Relaxed structures from a DFT study of these cases:
- a 2-atom Bi cluster on monolayer h-BN
- a single Bi adatom on monolayer h-BN
- a 3-atom Bi cluster on monolayer h-BN
- a 4-atom Bi cluster on monolayer h-BN
- a 5-atom Bi cluster on monolayer h-BN
- a 6-atom Bi cluster on monolayer h-BN

They can include metastable forms and reference structures, such as a clean host or a free molecule. Learned potentials proposed many of the starting structures, and made any amorphous part.

A slab (B25Bi3N25, net moment 1 μB), relaxed in rev-vdW-DF2:
53
Lattice="12.5465 0 0 6.2732 10.8656 0 0 0 18.5725" pbc="T T F"
B 5.019 -0.001 1.947
N 3.763 0.724 1.933
N 6.273 0.724 1.933
B 0 0 2.022
B 2.509 0 1.979
B 7.528 0 1.975
B 10.037 0 2.017
N 1.255 0.724 2.004
N 8.783 0.724 1.993
N 11.292 0.724 2.025
B 1.254 2.173 2.009
B 3.761 2.171 1.964
B 6.275 2.172 1.958
B 8.783 2.173 1.998
B 11.292 2.173 2.025
N 2.509 2.897 1.994
N 5.018 2.897 1.971
N 7.528 2.897 1.98
N 10.037 2.897 2.02
N 12.547 2.897 2.027
B 2.509 4.346 2.017
B 5.018 4.348 2
B 7.529 4.346 2.008
B 10.037 4.346 2.027
B 12.546 4.346 2.032
N 3.764 5.071 2.02
N 6.273 5.07 2.016
N 8.782 5.071 2.025
N 11.292 5.071 2.034
N 13.801 5.071 2.032
B 3.764 6.52 2.032
B 6.273 6.52 2.03
B 8.783 6.519 2.028
B 11.292 6.52 2.028
B 13.801 6.52 2.031
N 5.019 7.244 2.036
N 7.528 7.244 2.031
N 10.037 7.244 2.023
N 12.547 7.244 2.024
N 15.056 7.244 2.033
B 5.019 8.693 2.034
B 7.528 8.693 2.022
B 10.038 8.693 2
B 12.546 8.693 2
B 15.056 8.693 2.021
N 6.273 9.417 2.029
N 8.783 9.417 1.999
N 11.292 9.417 1.976
N 13.801 9.417 1.997
N 16.31 9.417 2.028
Bi 5.052 2.978 5.532
Bi 3.752 0.421 5.685
Bi 6.776 0.677 5.673

A slab (B25Bi3N25, net moment 1 μB), relaxed in PBEsol:
53
Lattice="12.5185 0 0 6.2592 10.8413 0 0 0 18.5311" pbc="T T F"
B 0 -0.001 1.98
B 2.503 0 1.978
B 5.008 0 2
B 7.511 0 2.014
B 10.015 0 2.006
N 1.252 0.723 1.956
N 3.755 0.723 1.985
N 6.259 0.723 2.011
N 8.763 0.723 2.013
N 11.267 0.723 1.994
B 1.252 2.168 1.981
B 3.755 2.169 1.992
B 6.259 2.169 2.01
B 8.763 2.168 2.013
B 11.267 2.168 1.998
N 2.504 2.891 1.985
N 5.008 2.891 2.005
N 7.511 2.891 2.015
N 10.015 2.891 2.01
N 12.518 2.891 1.993
B 2.504 4.336 2.002
B 5.007 4.337 2.01
B 7.511 4.337 2.014
B 10.015 4.337 2.012
B 12.519 4.337 2.005
N 3.756 5.059 2.009
N 6.259 5.059 2.014
N 8.763 5.06 2.015
N 11.267 5.059 2.012
N 13.771 5.059 2.007
B 3.756 6.505 2.012
B 6.259 6.505 2.01
B 8.762 6.505 2.01
B 11.267 6.505 2.013
B 13.771 6.505 2.013
N 5.007 7.228 2.009
N 7.511 7.228 2.005
N 10.015 7.227 2.01
N 12.519 7.228 2.015
N 15.022 7.228 2.014
B 5.007 8.673 2.002
B 7.511 8.673 1.992
B 10.015 8.673 2
B 12.519 8.673 2.013
B 15.022 8.673 2.014
N 6.259 9.395 1.987
N 8.763 9.396 1.984
N 11.267 9.396 2.005
N 13.77 9.396 2.015
N 16.274 9.396 2.008
Bi 0.876 1.079 5.681
Bi 9.611 10.525 5.721
Bi 2.46 0.723 8.214

A slab (B25Bi3N25, net moment 1 μB), relaxed in rev-vdW-DF2:
53
Lattice="12.5465 0 0 6.2732 10.8656 0 0 0 18.5725" pbc="T T F"
N 1.254 0.724 1.93
B 0 0 1.965
B 2.508 0 1.954
B 5.019 0 1.995
B 7.528 0 2.026
B 10.037 0 2.013
N 3.764 0.724 1.97
N 6.273 0.724 2.018
N 8.783 0.724 2.025
N 11.292 0.724 1.99
B 1.255 2.173 1.964
B 3.764 2.174 1.985
B 6.273 2.174 2.02
B 8.782 2.173 2.025
B 11.292 2.173 1.996
N 2.51 2.897 1.978
N 5.018 2.897 2.012
N 7.528 2.897 2.029
N 10.037 2.897 2.018
N 12.546 2.897 1.987
B 2.509 4.346 2.007
B 5.018 4.347 2.022
B 7.528 4.346 2.03
B 10.037 4.346 2.025
B 12.547 4.346 2.01
N 3.764 5.071 2.021
N 6.273 5.071 2.028
N 8.783 5.071 2.029
N 11.292 5.071 2.024
N 13.801 5.071 2.016
B 3.764 6.519 2.027
B 6.273 6.52 2.023
B 8.782 6.519 2.021
B 11.292 6.519 2.025
B 13.801 6.519 2.027
N 5.019 7.244 2.022
N 7.528 7.244 2.013
N 10.037 7.244 2.018
N 12.546 7.244 2.028
N 15.056 7.244 2.029
B 5.019 8.693 2.01
B 7.527 8.693 1.988
B 10.037 8.692 1.996
B 12.547 8.692 2.022
B 15.056 8.692 2.028
N 6.273 9.417 1.982
N 8.783 9.417 1.971
N 11.292 9.417 2.005
N 13.801 9.417 2.028
N 16.311 9.417 2.018
Bi 0.843 1.089 5.622
Bi 9.618 10.546 5.662
Bi 2.448 0.732 8.182

A slab (B25Bi4N25), relaxed in r2SCAN+rVV10:
54
Lattice="12.4975 0 0 6.2488 10.8232 0 0 0 18.5" pbc="T T F"
N 1.25 0.721 1.947
N 2.499 2.887 1.935
N 3.749 5.051 1.943
B 0 0 1.98
B 2.499 -0.001 1.956
B 4.999 0 1.998
B 7.498 0 2.034
B 9.998 0 2.025
N 3.749 0.722 1.958
N 6.248 0.722 2.018
N 8.748 0.721 2.037
N 11.248 0.722 2.007
B 1.249 2.164 1.957
B 3.749 2.166 1.952
B 6.249 2.165 2.008
B 8.748 2.164 2.034
B 11.248 2.165 2.012
N 4.999 2.886 1.973
N 7.498 2.886 2.025
N 9.998 2.886 2.032
N 12.498 2.886 1.99
B 2.499 4.33 1.953
B 4.999 4.329 1.969
B 7.498 4.329 2.017
B 9.998 4.329 2.032
B 12.497 4.329 2.003
N 6.249 5.051 1.992
N 8.748 5.051 2.029
N 11.248 5.051 2.028
N 13.747 5.051 1.987
B 3.749 6.494 1.983
B 6.249 6.494 1.997
B 8.749 6.494 2.02
B 11.248 6.494 2.029
B 13.748 6.494 2.011
N 4.999 7.215 1.995
N 7.499 7.215 2.003
N 9.998 7.216 2.023
N 12.498 7.215 2.029
N 14.998 7.216 2.007
B 4.999 8.659 2.003
B 7.499 8.658 1.984
B 9.998 8.659 2.004
B 12.498 8.659 2.031
B 14.997 8.659 2.025
N 6.249 9.38 1.984
N 8.748 9.38 1.969
N 11.248 9.38 2.016
N 13.748 9.38 2.036
N 16.247 9.38 2.021
Bi 4.489 4.829 5.615
Bi 7.504 10.068 5.649
Bi 3.638 0.73 5.708
Bi 2.129 3.31 5.673

A slab (B25Bi4N25), relaxed in r2SCAN+rVV10:
54
Lattice="12.4975 0 0 6.2488 10.8232 0 0 0 18.5" pbc="T T F"
B 6.25 2.165 1.942
N 4.999 2.886 1.943
N 7.499 2.887 1.929
B 4.999 4.328 1.945
N 6.248 5.051 1.943
B 0 -0.001 2.03
B 2.499 0.001 2.027
B 4.999 0 1.995
B 7.499 0 1.976
B 9.999 -0.001 1.999
N 1.249 0.722 2.031
N 3.75 0.722 2.005
N 6.249 0.722 1.958
N 8.749 0.722 1.964
N 11.248 0.722 2.016
B 1.25 2.164 2.021
B 3.749 2.165 1.982
B 8.748 2.166 1.961
B 11.248 2.165 2.013
N 2.5 2.886 1.997
N 9.998 2.886 1.99
N 12.497 2.886 2.024
B 2.499 4.329 1.988
B 7.499 4.329 1.953
B 9.998 4.33 2.005
B 12.497 4.329 2.024
N 3.749 5.051 1.956
N 8.748 5.051 1.992
N 11.248 5.05 2.027
N 13.747 5.051 2.014
B 3.749 6.495 1.989
B 6.249 6.494 1.986
B 8.748 6.494 2.016
B 11.248 6.494 2.033
B 13.747 6.494 2.02
N 4.999 7.215 1.997
N 7.498 7.215 2.015
N 9.998 7.215 2.034
N 12.498 7.215 2.032
N 14.997 7.215 2.011
B 4.999 8.658 2.017
B 7.499 8.659 2.031
B 9.998 8.659 2.033
B 12.498 8.658 2.022
B 14.997 8.659 2.013
N 6.249 9.38 2.03
N 8.749 9.381 2.036
N 11.248 9.38 2.022
N 13.747 9.381 2.007
N 16.247 9.38 2.012
Bi 8.892 1.238 5.629
Bi 3.626 5.002 5.625
Bi 6.116 1.643 5.683
Bi 6.405 4.613 5.686

A slab (B25Bi4N25), relaxed in r2SCAN+rVV10:
54
Lattice="12.4975 0 0 6.2488 10.8232 0 0 0 18.5" pbc="T T F"
B 2.499 0 1.943
N 3.749 0.722 1.942
B 7.499 8.659 1.942
B 9.998 8.658 1.949
N 8.749 9.38 1.924
B 0 0 1.977
B 5 0 1.955
B 7.499 0 2.007
B 9.998 0 2.016
N 1.25 0.721 1.967
N 6.249 0.722 1.986
N 8.748 0.722 2.023
N 11.248 0.721 2.013
B 1.25 2.164 2.006
B 3.749 2.165 1.987
B 6.249 2.165 2.006
B 8.749 2.165 2.029
B 11.248 2.165 2.03
N 2.5 2.886 2.012
N 4.999 2.886 2.007
N 7.498 2.886 2.024
N 9.998 2.886 2.038
N 12.498 2.886 2.03
B 2.499 4.329 2.03
B 4.999 4.329 2.017
B 7.499 4.329 2.019
B 9.998 4.329 2.033
B 12.497 4.329 2.039
N 3.749 5.051 2.026
N 6.249 5.051 2.01
N 8.748 5.051 2.018
N 11.248 5.051 2.036
N 13.747 5.051 2.04
B 3.749 6.494 2.019
B 6.248 6.493 1.985
B 8.749 6.494 1.982
B 11.248 6.494 2.013
B 13.747 6.494 2.033
N 4.999 7.215 1.994
N 7.498 7.215 1.953
N 9.998 7.216 1.975
N 12.497 7.216 2.019
N 14.997 7.215 2.027
B 4.999 8.659 1.984
B 12.498 8.658 1.994
B 14.997 8.658 2.018
N 6.248 9.38 1.951
N 11.248 9.38 1.95
N 13.747 9.38 2.01
N 16.247 9.38 2.009
Bi 7.079 8.308 5.465
Bi 10.432 10.555 5.471
Bi 1.373 0.299 6.079
Bi 9.871 7.765 6.173

A slab (B25Bi4N25), relaxed in r2SCAN+rVV10:
54
Lattice="12.4975 0 0 6.2488 10.8232 0 0 0 18.5" pbc="T T F"
N 4.999 2.887 1.945
N 7.499 2.885 1.945
B 5 4.329 1.928
B 7.499 4.329 1.943
N 3.749 5.051 1.928
N 6.249 5.051 1.926
B 0.001 0 2.034
B 2.5 0 2.034
B 4.999 0 2.021
B 7.498 0 2.013
B 9.998 0 2.021
N 1.25 0.721 2.035
N 3.75 0.722 2.019
N 6.248 0.722 2.002
N 8.748 0.721 2.008
N 11.248 0.721 2.029
B 1.25 2.164 2.021
B 3.75 2.165 1.99
B 6.248 2.164 1.966
B 8.749 2.164 1.984
B 11.248 2.164 2.02
N 2.5 2.887 1.996
N 9.998 2.886 2
N 12.498 2.886 2.022
B 2.499 4.329 1.971
B 9.998 4.329 1.996
B 12.497 4.329 2.014
N 8.749 5.051 1.97
N 11.248 5.051 2.016
N 13.748 5.05 1.999
B 3.749 6.495 1.957
B 6.249 6.494 1.964
B 8.748 6.495 1.998
B 11.248 6.494 2.024
B 13.747 6.494 2.006
N 4.999 7.215 1.967
N 7.498 7.215 1.996
N 9.998 7.215 2.026
N 12.498 7.215 2.026
N 14.997 7.215 1.992
B 4.999 8.659 2.006
B 7.498 8.659 2.025
B 9.998 8.659 2.036
B 12.497 8.658 2.029
B 14.996 8.659 2.011
N 6.248 9.38 2.027
N 8.748 9.38 2.039
N 11.248 9.38 2.036
N 13.747 9.38 2.024
N 16.246 9.38 2.017
Bi 7.717 4.013 5.467
Bi 3.87 5.352 5.488
Bi 5.122 2.747 5.988
Bi 6.457 6.583 6.107

A slab (B25Bi4N25), relaxed in r2SCAN+rVV10:
54
Lattice="12.4975 0 0 6.2488 10.8232 0 0 0 18.5" pbc="T T F"
N 3.749 5.051 1.946
N 13.747 5.051 1.946
N 14.997 7.216 1.941
B 0 0 2.021
B 2.499 0 2.024
B 4.999 0 2.019
B 7.498 0 2.011
B 9.998 0 2.012
N 1.25 0.722 2.021
N 3.749 0.722 2.02
N 6.249 0.722 2.017
N 8.748 0.721 2.015
N 11.248 0.722 2.019
B 1.25 2.165 2.004
B 3.749 2.164 2.002
B 6.248 2.165 2.011
B 8.748 2.164 2.017
B 11.248 2.165 2.014
N 2.499 2.886 1.985
N 4.999 2.887 1.997
N 7.498 2.886 2.014
N 9.998 2.886 2.016
N 12.498 2.886 2
B 2.499 4.329 1.958
B 4.999 4.33 1.978
B 7.498 4.329 2.011
B 9.998 4.329 2.012
B 12.498 4.329 1.979
N 6.248 5.051 1.996
N 8.748 5.051 2.016
N 11.248 5.051 1.997
B 3.75 6.494 1.954
B 6.249 6.494 1.999
B 8.748 6.494 2.018
B 11.248 6.494 1.998
B 13.747 6.494 1.954
N 4.999 7.215 1.978
N 7.499 7.215 2.017
N 9.998 7.215 2.016
N 12.498 7.215 1.978
B 5 8.658 1.999
B 7.499 8.658 2.023
B 9.998 8.659 2.022
B 12.497 8.658 1.998
B 14.997 8.658 1.975
N 6.249 9.38 2.018
N 8.748 9.38 2.028
N 11.248 9.38 2.017
N 13.747 9.38 1.994
N 16.247 9.38 1.996
Bi 3.942 4.881 5.619
Bi 13.475 5.133 5.588
Bi 15.177 7.575 5.588
Bi 15.006 5.879 8.035

A slab (B25Bi4N25), relaxed in r2SCAN+rVV10:
54
Lattice="12.4975 0 0 6.2488 10.8232 0 0 0 18.5" pbc="T T F"
B 11.248 2.164 1.933
N 9.998 2.886 1.919
N 12.498 2.886 1.919
B 9.998 4.329 1.934
B 12.498 4.33 1.934
N 11.248 5.051 1.921
B -0.001 0 1.995
B 2.499 0 2.026
B 4.999 0 2.04
B 7.498 0 2.026
B 9.999 0 1.994
N 1.25 0.722 1.999
N 3.749 0.722 2.037
N 6.249 0.722 2.037
N 8.749 0.722 1.999
N 11.248 0.722 1.965
B 1.25 2.164 1.969
B 3.75 2.165 2.026
B 6.249 2.165 2.026
B 8.748 2.165 1.969
N 2.499 2.886 2
N 4.999 2.886 2.031
N 7.499 2.886 1.999
B 2.499 4.33 1.995
B 4.999 4.33 2.024
B 7.499 4.33 1.996
N 3.749 5.051 2.017
N 6.249 5.051 2.017
N 8.748 5.051 1.967
N 13.747 5.051 1.967
B 3.749 6.494 2.02
B 6.249 6.494 2.02
B 8.748 6.493 1.996
B 11.248 6.494 1.972
B 13.748 6.494 1.997
N 4.999 7.215 2.024
N 7.499 7.215 2.017
N 9.998 7.215 2.002
N 12.497 7.215 2.001
N 14.997 7.215 2.018
B 4.999 8.659 2.019
B 7.498 8.658 2.024
B 9.998 8.659 2.028
B 12.498 8.659 2.027
B 14.997 8.658 2.024
N 6.249 9.38 2.017
N 8.748 9.38 2.032
N 11.248 9.38 2.038
N 13.748 9.38 2.032
N 16.247 9.38 2.016
Bi 9.897 2.55 5.59
Bi 12.847 2.948 5.59
Bi 11.027 5.304 5.598
Bi 11.257 3.592 8.03

A slab (B25Bi4N25), relaxed in PBEsol:
54
Lattice="12.5185 0 0 6.2592 10.8413 0 0 0 18.5311" pbc="T T F"
B 0 0.001 2.001
B 2.503 0 2.001
B 5.008 0 1.999
B 7.511 0 2.004
B 10.015 0 2.005
N 1.252 0.723 2.002
N 3.756 0.723 1.999
N 6.26 0.723 2.002
N 8.763 0.723 2.007
N 11.267 0.723 2.008
B 1.252 2.168 2.012
B 3.755 2.169 2.005
B 6.259 2.169 2.004
B 8.763 2.168 2.009
B 11.267 2.168 2.013
N 2.504 2.891 2.011
N 5.007 2.891 2.005
N 7.511 2.891 2.007
N 10.015 2.891 2.013
N 12.519 2.891 2.015
B 2.503 4.337 2.011
B 5.007 4.337 2.004
B 7.511 4.337 2.005
B 10.015 4.337 2.012
B 12.518 4.337 2.015
N 3.756 5.059 2.006
N 6.259 5.059 2
N 8.763 5.059 2.007
N 11.267 5.059 2.013
N 13.77 5.059 2.013
B 3.755 6.505 2.002
B 6.259 6.504 1.992
B 8.764 6.504 1.998
B 11.267 6.505 2.009
B 13.77 6.505 2.01
N 5.007 7.228 1.994
N 7.511 7.227 1.984
N 10.015 7.227 1.998
N 12.519 7.228 2.008
N 15.022 7.228 2.005
B 5.007 8.673 1.993
B 7.511 8.674 1.992
B 10.014 8.672 1.998
B 12.519 8.672 2.002
B 15.022 8.673 2.003
N 6.259 9.396 1.986
N 8.763 9.396 1.99
N 11.267 9.396 1.996
N 13.771 9.396 2.004
N 16.274 9.396 2.001
Bi 6.858 8.166 5.566
Bi 10.251 10.224 5.631
Bi 1.256 0.043 6.368
Bi 9.57 7.494 6.373

A slab (B25Bi4N25), relaxed in rev-vdW-DF2:
54
Lattice="12.5465 0 0 6.2732 10.8656 0 0 0 18.5725" pbc="T T F"
B 7.529 8.693 1.949
N 8.783 9.417 1.932
B 0 0 1.984
B 2.509 0 1.95
B 5.019 0 1.963
B 7.528 0 2.014
B 10.037 0 2.024
N 1.255 0.724 1.974
N 3.764 0.725 1.95
N 6.273 0.724 1.994
N 8.783 0.724 2.031
N 11.292 0.724 2.02
B 1.254 2.173 2.013
B 3.764 2.173 1.995
B 6.273 2.173 2.013
B 8.783 2.173 2.037
B 11.292 2.173 2.038
N 2.509 2.897 2.02
N 5.019 2.897 2.015
N 7.528 2.898 2.032
N 10.037 2.897 2.047
N 12.547 2.897 2.038
B 2.509 4.346 2.038
B 5.018 4.346 2.025
B 7.528 4.346 2.027
B 10.037 4.346 2.041
B 12.546 4.346 2.047
N 3.764 5.071 2.034
N 6.273 5.071 2.018
N 8.783 5.071 2.026
N 11.292 5.071 2.044
N 13.801 5.071 2.048
B 3.764 6.519 2.027
B 6.273 6.519 1.993
B 8.783 6.519 1.99
B 11.292 6.52 2.021
B 13.801 6.519 2.041
N 5.019 7.244 2.002
N 7.528 7.243 1.961
N 10.037 7.244 1.983
N 12.546 7.244 2.027
N 15.056 7.244 2.035
B 5.018 8.693 1.992
B 10.037 8.692 1.957
B 12.547 8.692 2.002
B 15.056 8.692 2.026
N 6.273 9.417 1.958
N 11.292 9.416 1.958
N 13.801 9.417 2.018
N 16.311 9.417 2.017
Bi 7.107 8.34 5.487
Bi 10.473 10.597 5.493
Bi 1.379 0.3 6.103
Bi 9.91 7.796 6.197

A slab (B25Bi4N25), relaxed in PBEsol:
54
Lattice="12.5185 0 0 6.2592 10.8413 0 0 0 18.5311" pbc="T T F"
B 0 0 1.999
B 2.504 0 2.02
B 5.008 0 2.031
B 7.511 0 2.02
B 10.015 0 1.999
N 1.252 0.723 2.003
N 3.756 0.723 2.028
N 6.259 0.723 2.028
N 8.763 0.723 2.005
N 11.267 0.723 1.979
B 1.252 2.168 1.986
B 3.756 2.168 2.021
B 6.259 2.168 2.02
B 8.763 2.168 1.986
B 11.267 2.168 1.963
N 2.504 2.891 2.006
N 5.007 2.891 2.024
N 7.511 2.891 2.003
N 10.015 2.891 1.95
N 12.519 2.891 1.95
B 2.503 4.337 2
B 5.008 4.337 2.017
B 7.511 4.337 2
B 10.014 4.337 1.964
B 12.519 4.337 1.964
N 3.756 5.059 2.013
N 6.259 5.059 2.013
N 8.763 5.059 1.981
N 11.267 5.06 1.951
N 13.771 5.059 1.98
B 3.756 6.505 2.014
B 6.259 6.505 2.014
B 8.763 6.504 2.001
B 11.267 6.505 1.988
B 13.771 6.504 2
N 5.008 7.228 2.018
N 7.511 7.228 2.014
N 10.015 7.227 2.007
N 12.518 7.228 2.005
N 15.022 7.228 2.013
B 5.008 8.673 2.014
B 7.511 8.673 2.018
B 10.015 8.673 2.022
B 12.519 8.673 2.021
B 15.023 8.673 2.017
N 6.259 9.396 2.013
N 8.763 9.396 2.024
N 11.267 9.396 2.029
N 13.77 9.396 2.024
N 16.274 9.396 2.013
Bi 9.917 2.555 5.656
Bi 12.863 2.948 5.656
Bi 11.05 5.303 5.661
Bi 11.277 3.597 8.089

A slab (B25Bi4N25), relaxed in rev-vdW-DF2:
54
Lattice="12.5465 0 0 6.2732 10.8656 0 0 0 18.5725" pbc="T T F"
B 11.292 2.173 1.944
N 10.037 2.897 1.933
N 12.547 2.897 1.932
B 10.037 4.346 1.945
B 12.547 4.346 1.945
N 11.292 5.071 1.934
B -0.001 0 2.002
B 2.509 0 2.031
B 5.019 0 2.046
B 7.528 0 2.031
B 10.038 0 2.001
N 1.254 0.725 2.006
N 3.764 0.724 2.042
N 6.273 0.724 2.042
N 8.783 0.725 2.007
N 11.292 0.724 1.974
B 1.254 2.173 1.979
B 3.764 2.173 2.031
B 6.273 2.173 2.031
B 8.783 2.173 1.979
N 2.509 2.897 2.007
N 5.018 2.897 2.037
N 7.528 2.897 2.006
B 2.509 4.347 2.002
B 5.019 4.346 2.031
B 7.528 4.347 2.003
N 3.764 5.07 2.025
N 6.273 5.07 2.026
N 8.783 5.071 1.976
N 13.801 5.071 1.976
B 3.764 6.519 2.029
B 6.273 6.519 2.029
B 8.782 6.519 2.003
B 11.292 6.519 1.981
B 13.801 6.519 2.003
N 5.019 7.244 2.034
N 7.528 7.244 2.026
N 10.037 7.243 2.009
N 12.546 7.243 2.007
N 15.056 7.244 2.025
B 5.019 8.693 2.028
B 7.528 8.692 2.031
B 10.037 8.692 2.033
B 12.547 8.692 2.032
B 15.056 8.692 2.031
N 6.273 9.417 2.025
N 8.783 9.417 2.037
N 11.292 9.417 2.042
N 13.801 9.417 2.037
N 16.311 9.417 2.024
Bi 9.929 2.554 5.648
Bi 12.903 2.953 5.648
Bi 11.07 5.329 5.653
Bi 11.301 3.607 8.104

A slab (B25Bi5N25, net moment 1 μB), relaxed in r2SCAN+rVV10:
55
Lattice="12.4975 0 0 6.2488 10.8232 0 0 0 18.5" pbc="T T F"
N 8.748 0.721 1.928
B 8.75 2.164 1.937
B 11.246 2.165 1.949
N 9.998 2.886 1.923
B 9.999 4.329 1.945
B 2.5 -0.001 2.035
B 4.999 0 2.029
B 7.499 -0.001 1.978
B 9.997 -0.001 1.953
N 1.25 0.722 2.018
N 3.749 0.722 2.04
N 6.249 0.722 2.004
N 11.248 0.721 1.952
B 1.251 2.164 2.01
B 3.749 2.164 2.037
B 6.248 2.164 2
N 2.499 2.886 2.032
N 4.999 2.886 2.027
N 7.499 2.886 1.964
N 12.497 2.886 1.975
B 2.499 4.33 2.032
B 4.999 4.329 2.03
B 7.499 4.331 1.977
B 12.497 4.332 1.978
N 3.749 5.051 2.04
N 6.249 5.051 2.014
N 8.749 5.051 1.957
N 11.248 5.051 1.95
N 13.747 5.051 2.014
B 3.749 6.494 2.034
B 6.249 6.494 2.022
B 8.749 6.494 1.994
B 11.248 6.494 1.99
B 13.747 6.494 2.019
N 4.999 7.216 2.029
N 7.499 7.215 2.018
N 9.998 7.215 2.003
N 12.498 7.215 2.013
N 14.997 7.216 2.026
B 4.999 8.659 2.009
B 7.499 8.658 2.023
B 9.998 8.658 2.026
B 12.498 8.659 2.016
B 14.997 8.658 2.004
N 6.249 9.38 2.007
N 8.748 9.38 2.033
N 11.248 9.38 2.028
N 13.747 9.38 1.997
N 16.247 9.38 1.987
B 6.249 10.822 1.993
Bi 11.366 0.343 5.592
Bi 7.688 3.121 5.635
Bi 12.303 3.16 5.625
Bi 8.542 0.359 5.668
Bi 10.022 4.827 5.698

A slab (B25Bi5N25, net moment 1 μB), relaxed in r2SCAN+rVV10:
55
Lattice="12.4975 0 0 6.2488 10.8232 0 0 0 18.5" pbc="T T F"
B 7.498 -0.001 1.932
N 8.749 0.722 1.915
N 13.748 9.38 1.918
B 16.246 10.822 1.942
B 0 -0.001 2.004
B 2.5 0 2.022
B 4.999 0 1.983
N 1.25 0.721 2.023
N 3.75 0.721 2.02
N 6.249 0.722 1.965
N 11.248 0.722 1.973
B 1.25 2.164 2.026
B 3.75 2.164 2.032
B 6.249 2.164 1.997
B 8.747 2.164 1.957
B 11.248 2.165 1.985
N 2.5 2.886 2.04
N 4.999 2.886 2.031
N 7.499 2.886 1.987
N 9.998 2.886 1.981
N 12.498 2.886 2.014
B 2.499 4.329 2.038
B 4.999 4.329 2.04
B 7.499 4.329 2.017
B 9.998 4.33 2.004
B 12.498 4.33 2.016
N 3.749 5.051 2.043
N 6.249 5.051 2.038
N 8.748 5.051 2.018
N 11.248 5.051 2.01
N 13.747 5.051 2.024
B 3.749 6.494 2.025
B 6.249 6.494 2.036
B 8.749 6.494 2.023
B 11.248 6.494 1.999
B 13.747 6.494 2
N 4.999 7.216 2.027
N 7.498 7.215 2.032
N 9.998 7.215 2.008
N 12.497 7.215 1.974
N 14.997 7.216 1.999
B 4.999 8.659 2
B 7.499 8.658 2.025
B 9.998 8.659 1.998
B 12.498 8.659 1.956
B 14.997 8.659 1.956
N 6.249 9.38 2.014
N 8.748 9.38 2.019
N 11.247 9.38 1.963
N 16.247 9.38 1.952
Bi 9.601 1.122 5.399
Bi 12.69 8.922 5.506
Bi 6.657 1.034 6.063
Bi 15.626 9.014 6.092
Bi 8.773 0.355 8.132

A slab (B25Bi5N25, net moment 1 μB), relaxed in r2SCAN+rVV10:
55
Lattice="12.4975 0 0 6.2488 10.8232 0 0 0 18.5" pbc="T T F"
B 8.747 6.495 1.943
N 7.498 7.215 1.948
N 9.998 7.215 1.921
B 9.998 8.659 1.936
N 8.749 9.379 1.922
B 0.001 0 1.994
B 2.5 0 1.953
B 4.999 0 1.983
B 7.498 0 2.034
B 9.998 0 2.037
N 1.249 0.722 1.964
N 3.75 0.722 1.958
N 6.248 0.721 2.02
N 8.748 0.722 2.041
N 11.248 0.721 2.022
B 1.25 2.164 1.993
B 3.749 2.164 1.993
B 6.248 2.164 2.021
B 8.748 2.165 2.028
B 11.248 2.164 2.017
N 2.499 2.886 2.003
N 4.999 2.886 2.015
N 7.498 2.886 2.024
N 9.998 2.886 2.018
N 12.497 2.886 2.009
B 2.5 4.329 2.021
B 4.999 4.329 2.022
B 7.498 4.329 2.005
B 9.998 4.329 1.993
B 12.498 4.329 2.008
N 3.749 5.051 2.029
N 6.249 5.051 2.011
N 8.748 5.051 1.978
N 11.248 5.051 1.989
N 13.747 5.051 2.02
B 3.749 6.494 2.034
B 6.249 6.494 1.996
B 11.248 6.495 1.965
B 13.747 6.494 2.021
N 4.999 7.215 2.023
N 12.497 7.215 1.996
N 14.997 7.215 2.039
B 4.999 8.658 2.022
B 7.5 8.659 1.954
B 12.497 8.659 2.002
B 14.997 8.658 2.041
N 6.25 9.38 1.995
N 11.248 9.38 1.968
N 13.747 9.38 2.033
N 16.247 9.38 2.041
Bi 9.87 6.545 5.41
Bi 8.775 10.776 5.504
Bi 7.384 8.166 5.971
Bi 11.189 9.146 6.196
Bi 9.435 7.605 8.136

A slab (B25Bi5N25, net moment 1 μB), relaxed in PBEsol:
55
Lattice="12.5185 0 0 6.2592 10.8413 0 0 0 18.5311" pbc="T T F"
B 0 -0.001 2.004
B 2.504 0 2.026
B 5.007 0 2.021
B 7.511 -0.001 1.991
B 10.014 -0.001 1.975
N 1.252 0.723 2.019
N 3.755 0.723 2.03
N 6.259 0.723 2.009
N 8.763 0.722 1.956
N 11.266 0.722 1.977
B 1.253 2.168 2.016
B 3.756 2.168 2.029
B 6.258 2.167 2.01
B 8.765 2.167 1.971
B 11.265 2.169 1.979
N 2.504 2.891 2.027
N 5.008 2.891 2.025
N 7.512 2.891 1.992
N 10.015 2.891 1.957
N 12.518 2.891 1.996
B 2.503 4.337 2.024
B 5.007 4.337 2.024
B 7.511 4.338 1.996
B 10.015 4.337 1.973
B 12.518 4.339 1.993
N 3.756 5.059 2.029
N 6.259 5.059 2.014
N 8.763 5.06 1.977
N 11.267 5.06 1.967
N 13.77 5.059 2.011
B 3.755 6.505 2.02
B 6.259 6.505 2.014
B 8.763 6.506 1.996
B 11.267 6.505 1.991
B 13.77 6.505 2.01
N 5.007 7.228 2.017
N 7.511 7.228 2.01
N 10.015 7.228 1.998
N 12.518 7.228 2.004
N 15.022 7.228 2.014
B 5.007 8.673 2.005
B 7.511 8.673 2.014
B 10.015 8.673 2.014
B 12.518 8.673 2.007
B 15.022 8.673 2.001
N 6.259 9.396 2.006
N 8.763 9.396 2.021
N 11.267 9.396 2.016
N 13.77 9.396 1.997
N 16.274 9.396 1.991
Bi 11.374 0.355 5.679
Bi 7.724 3.101 5.694
Bi 12.301 3.135 5.728
Bi 8.565 0.347 5.793
Bi 10.045 4.808 5.835
